Relaxed surfaces of BaCu2TiS4 (P21/c)

Miller indices refer to the conventional cell with roughly a = 5.4 Å, b = 17.8 Å, c = 7.2 Å, beta = 91.0°. A slab's termination, or an adsorbate's site, needn't be the most stable one. Unless it was free, the lattice is the bulk crystal's, which may come from another functional.

A (010) slab (4 Ba, 8 Cu, 16 S and 4 Ti atoms), relaxed in r2SCAN+rVV10:
32
Lattice="5.3714 0 0 -0.1916 7.2948 0 0 0 32.2628" pbc="T T F"
S 3.861 2.271 7.845
Ba 3.723 5.382 8.877
S 1.18 0.043 9.494
Ti 5.238 1.93 9.57
Cu 2.56 1.933 9.687
S 1.161 3.776 9.856
S 3.98 1.771 11.499
Cu -0.115 7.258 11.519
Cu -0.042 3.606 11.805
S 3.879 5.43 11.883
S 1.299 0.111 13.453
Cu 2.489 5.582 13.689
Ti 5.19 5.579 13.729
S 1.118 3.715 13.803
Ba 3.911 1.773 14.721
S 3.839 5.822 15.535
S 1.341 1.473 16.727
Ba 1.269 5.522 17.542
Ti -0.01 1.716 18.534
S 4.062 3.58 18.46
Cu 2.691 1.713 18.574
S 3.88 7.184 18.81
S 1.301 1.865 20.379
Cu 5.222 3.689 20.458
Cu 5.295 0.037 20.744
S 1.2 5.524 20.764
S 4.019 3.519 22.407
Cu 2.619 5.361 22.576
Ti -0.058 5.365 22.692
S 4 7.252 22.769
Ba 1.457 1.913 23.386
S 1.319 5.024 24.418

A (010) slab (8 Ba, 16 Cu, 32 S and 8 Ti atoms), relaxed in r2SCAN+rVV10 with the first 34 atoms held:
64
Lattice="5.3714 0 0 -0.1916 7.2948 0 0 0 49.9577" pbc="T T F"
S 3.843 5.876 15.515
S 1.337 1.419 16.747
Ba 1.258 5.482 17.461
S 4.04 3.531 18.377
Ti -0.024 1.671 18.542
Cu 2.665 1.675 18.62
S 3.855 7.146 18.809
S 1.257 1.854 20.421
Cu 5.179 3.674 20.377
Cu 5.275 0.026 20.733
S 1.161 5.501 20.689
S 3.951 3.498 22.301
Cu 2.569 5.322 22.491
Ti -0.119 5.318 22.568
S 3.944 7.178 22.733
Ba 1.354 1.835 23.649
S 1.241 5.066 24.363
S 3.939 2.229 25.595
Ba 3.826 5.46 26.308
S 1.236 0.117 27.225
Ti 5.299 1.977 27.39
Cu 2.611 1.973 27.467
S 1.229 3.796 27.656
Cu -0.095 7.268 29.224
S 4.019 1.794 29.269
S 3.923 5.441 29.537
Cu 0.001 3.621 29.581
S 1.325 0.149 31.149
Cu 2.515 5.62 31.338
Ti 5.204 5.624 31.415
S 1.14 3.764 31.58
Ba 3.922 1.813 32.497
S 3.843 5.876 33.21
S 1.337 1.419 34.442
S 3.869 2.308 7.845
Ba 3.727 5.412 8.869
S 1.186 0.074 9.483
Ti 5.245 1.962 9.571
Cu 2.568 1.964 9.687
S 1.17 3.806 9.866
S 3.988 1.795 11.5
Cu -0.109 7.281 11.506
Cu -0.033 3.626 11.816
S 3.885 5.451 11.874
S 1.307 0.144 13.437
Cu 2.492 5.613 13.678
Ti 5.195 5.616 13.715
S 1.12 3.748 13.826
Ba 3.913 1.802 14.749
Ba 1.267 5.493 35.209
S 4.06 3.547 36.131
Ti -0.015 1.679 36.242
Cu 2.687 1.682 36.28
S 3.873 7.15 36.52
S 1.295 1.843 38.084
Cu 5.213 3.668 38.142
Cu 5.289 0.013 38.452
S 1.192 5.5 38.458
S 4.01 3.489 40.092
Cu 2.612 5.331 40.271
Ti -0.065 5.333 40.387
S 3.994 7.221 40.475
Ba 1.453 1.883 41.089
S 1.311 4.987 42.112
